Relaxed surfaces of TaIr3Ti4 (Im-3m)

Miller indices refer to the conventional cell with roughly a = 6.2 Å. A slab's termination, or an adsorbate's site, needn't be the most stable one. Unless it was free, the lattice is the bulk crystal's, which may come from another functional.

A (110) slab (6 Ir, 2 Ta and 8 Ti atoms), relaxed in RPBE with the first 8 atoms held:
16
Lattice="5.4668 0 0 -1.8223 5.1541 0 0 0 21.5954" pbc="T T F"
Ta 0 0 6.175
Ti 2.733 0 6.203
Ti -0.911 2.577 6.203
Ir 1.822 2.577 6.389
Ti 0.911 1.289 8.432
Ir 3.645 1.289 8.432
Ir 0 3.866 8.432
Ti 2.733 3.866 8.432
Ta 1.822 2.577 10.637
Ir 0 0 10.694
Ti 2.733 0 10.71
Ti -0.911 2.577 10.71
Ir 3.606 1.316 12.743
Ir 0.038 3.838 12.743
Ti 0.917 1.296 12.959
Ti 2.728 3.858 12.959

A (110) slab (6 Ir, 2 Ta and 8 Ti atoms), relaxed in RPBE with the first 8 atoms held:
16
Lattice="5.4668 0 0 -1.8223 5.1541 0 0 0 21.5954" pbc="T T F"
Ti 0.915 1.294 6.15
Ti 2.73 3.86 6.15
Ir 3.613 1.311 6.383
Ir 0.031 3.843 6.383
Ir 0 0 8.432
Ti 2.733 0 8.432
Ti -0.911 2.577 8.432
Ta 1.822 2.577 8.432
Ti 0.911 1.288 10.678
Ir 3.671 1.27 10.688
Ir -0.027 3.884 10.688
Ti 2.734 3.866 10.678
Ir 1.822 2.577 12.716
Ta 0 0 12.947
Ti 2.733 0 12.908
Ti -0.911 2.577 12.908

A (110) slab with H added as an adsorbate (1 H, 12 Ir, 4 Ta and 16 Ti atoms), relaxed in RPBE with the first 16 atoms held:
33
Lattice="3.6445 5.1541 0 -7.289 5.1541 0 0 0 21.5954" pbc="T T F"
Ti 0.915 1.294 6.15
Ti -2.737 3.86 6.15
Ti 2.73 3.86 6.15
Ti -0.907 6.448 6.15
Ir -1.854 1.311 6.383
Ir -5.435 3.843 6.383
Ir 0.031 3.843 6.383
Ir -3.676 6.465 6.383
Ir 0 0 8.432
Ta -3.645 2.577 8.432
Ti -0.911 2.577 8.432
Ta 1.822 2.577 8.432
Ti -4.556 5.154 8.432
Ir -1.822 5.154 8.432
Ti 0.911 5.154 8.432
Ti -2.733 7.731 8.432
Ir -1.789 1.265 10.688
Ir -5.484 3.878 10.694
Ti -2.732 3.867 10.68
Ir -0.025 3.884 10.688
Ti -6.372 6.438 10.673
Ir -3.613 6.421 10.701
Ti -0.911 6.442 10.679
Ti -4.549 9.016 10.673
Ir -3.603 2.547 12.7
Ir -5.465 7.729 12.712
Ti -0.894 2.567 12.907
Ta -7.263 5.138 12.91
Ti 0.929 5.142 12.907
Ta -1.831 5.163 12.942
Ti -4.547 5.143 12.952
Ti -2.721 7.728 12.952
H -5.996 4.241 14.09

A (110) slab with H added as an adsorbate (1 H, 12 Ir, 4 Ta and 16 Ti atoms), relaxed in RPBE with the first 16 atoms held:
33
Lattice="3.6445 5.1541 0 -7.289 5.1541 0 0 0 21.5954" pbc="T T F"
Ta 0 0 6.175
Ti -0.911 2.577 6.203
Ti -4.556 5.154 6.203
Ta -1.822 5.154 6.175
Ti 0.911 5.154 6.203
Ti -2.733 7.731 6.203
Ir -3.645 2.577 6.389
Ir 1.822 2.577 6.389
Ir -1.822 1.289 8.432
Ti 0.911 1.289 8.432
Ir -5.467 3.866 8.432
Ti -2.733 3.866 8.432
Ir 0 3.866 8.432
Ti 2.733 3.866 8.432
Ir -3.645 6.443 8.432
Ti -0.911 6.443 8.432
Ta -3.628 2.565 10.645
Ta -5.454 7.722 10.633
Ir -0.017 0.012 10.716
Ti -0.891 2.58 10.694
Ti -4.554 5.148 10.705
Ir -1.814 5.149 10.7
Ti 0.915 5.135 10.694
Ti -2.727 7.732 10.705
Ir -5.397 3.817 12.747
Ir 0.071 3.815 12.737
Ir -3.671 6.462 12.741
Ir -1.754 1.24 12.766
Ti -2.714 3.87 12.946
Ti -0.909 6.423 12.946
Ti -6.343 6.433 12.981
Ti -4.534 8.99 12.981
H -2.707 1.914 14.011
